Relaxed crystal structures

Na2MoF6 (P42/mnm), relaxed in r2SCAN+U:
{"group": "P4_2/mnm", "cell": {"a": 4.987, "c": 10.188}, "sites": [["Mo", "2a", 0, 0, 0], ["Na", "4e", 0, 0, 0.3351], ["F", "4f", 0.2765, 0.2765, 0], ["F", "8j", 0.3167, 0.3167, 0.353]]}

Na3MoF6 (P21/c), relaxed in r2SCAN+U:
{"group": "P2_1/n", "cell": {"a": 5.578, "b": 5.821, "c": 8.086, "beta": 91.46}, "sites": [["Mo", "2a", 0, 0, 0], ["Na", "2d", 0, 0, 0.5], ["Na", "4e", 0.5195, 0.9393, 0.2391], ["F", "4e", 0.1333, 0.0724, 0.2355], ["F", "4e", 0.6962, 0.1806, 0.0572], ["F", "4e", 0.1761, 0.2896, 0.9177]]}

Na2LiMoF6 (P21/c), relaxed in r2SCAN+U:
{"group": "P2_1/n", "cell": {"a": 5.392, "b": 5.604, "c": 7.84, "beta": 91.52}, "sites": [["Mo", "2a", 0, 0, 0], ["Li", "2d", 0, 0, 0.5], ["Na", "4e", 0.5227, 0.9383, 0.2457], ["F", "4e", 0.1169, 0.046, 0.2506], ["F", "4e", 0.6936, 0.2016, 0.0586], ["F", "4e", 0.199, 0.3001, 0.9368]]}

NaMgMoF6 (P-31c), relaxed in r2SCAN+U:
{"group": "P-31c", "cell": {"a": 5.348, "c": 8.903}, "sites": [["Mg", "2b", 0, 0, 0], ["Na", "2c", "1/3", "2/3", 0.25], ["Mo", "2d", "2/3", "1/3", 0.25], ["F", "12i", 0.329, 0.0241, 0.1226]]}

NaMoF4 (P21/c), relaxed in r2SCAN+U:
{"group": "P2_1/c", "cell": {"a": 6.154, "b": 4.921, "c": 5.947, "beta": 110.65}, "sites": [["Mo", "2a", 0, 0, 0], ["Na", "2d", 0.5, 0, 0.5], ["F", "4e", 0.8608, 0.2697, 0.1851], ["F", "4e", 0.3089, 0.1955, 0.1365]]}

NaLi2MoF6 (R3), relaxed in r2SCAN+U:
{"group": "R3", "cell": {"a": 5.316, "c": 14.035}, "sites": [["Mo", "3a", 0, 0, 0], ["Li", "3a", 0, 0, 0.5048], ["Na", "3a", 0, 0, 0.2926], ["Li", "3a", 0, 0, 0.7919], ["F", "9b", 0.3934, 0.018, 0.239], ["F", "9b", 0.6543, 0.0114, 0.7438]]}

NaLi2MoF6 (R3), relaxed in r2SCAN+U:
{"group": "R3", "cell": {"a": 5.285, "c": 14.48}, "sites": [["Mo", "3a", 0, 0, 0], ["Na", "3a", 0, 0, 0.509], ["Li", "3a", 0, 0, 0.3009], ["Li", "3a", 0, 0, 0.7876], ["F", "9b", 0.3469, 0.0463, 0.2455], ["F", "9b", 0.6749, 0.0116, 0.7375]]}

NaMgMoF6 (P42nm), relaxed in r2SCAN+U:
{"group": "P4_2nm", "cell": {"a": 4.86, "c": 9.689}, "sites": [["Mo", "2a", 0, 0, 0], ["Na", "2a", 0, 0, 0.3332], ["Mg", "2a", 0, 0, 0.6643], ["F", "4c", 0.3005, 0.3005, 0.0144], ["F", "4c", 0.3188, 0.3188, 0.3282], ["F", "4c", 0.2911, 0.2911, 0.6548]]}

NaLi2MoF6 (R3), relaxed in r2SCAN:
{"group": "R3", "cell": {"a": 5.276, "c": 14.447}, "sites": [["Mo", "3a", 0, 0, 0], ["Na", "3a", 0, 0, 0.5093], ["Li", "3a", 0, 0, 0.302], ["Li", "3a", 0, 0, 0.7882], ["F", "9b", 0.3476, 0.0471, 0.2458], ["F", "9b", 0.6741, 0.0109, 0.7373]]}
